Relaxed surfaces of Bi3Te2Po2 (R-3m)

Miller indices refer to the conventional cell with roughly a = 4.6 Å, c = 40.4 Å. A slab's termination, or an adsorbate's site, needn't be the most stable one. Unless it was free, the lattice is the bulk crystal's, which may come from another functional.

A (0001) slab (3 Bi, 2 Po and 2 Te atoms), relaxed in r2SCAN+rVV10:
7
Lattice="4.6354 0 0 -2.3177 4.0144 0 0 0 25.3139" pbc="T T F"
Te 0 0 7.205
Bi 0 2.676 8.69
Po 2.318 1.338 10.827
Bi 0 0 12.657
Po 0 2.676 14.486
Bi 2.318 1.338 16.624
Te 0 0 18.109
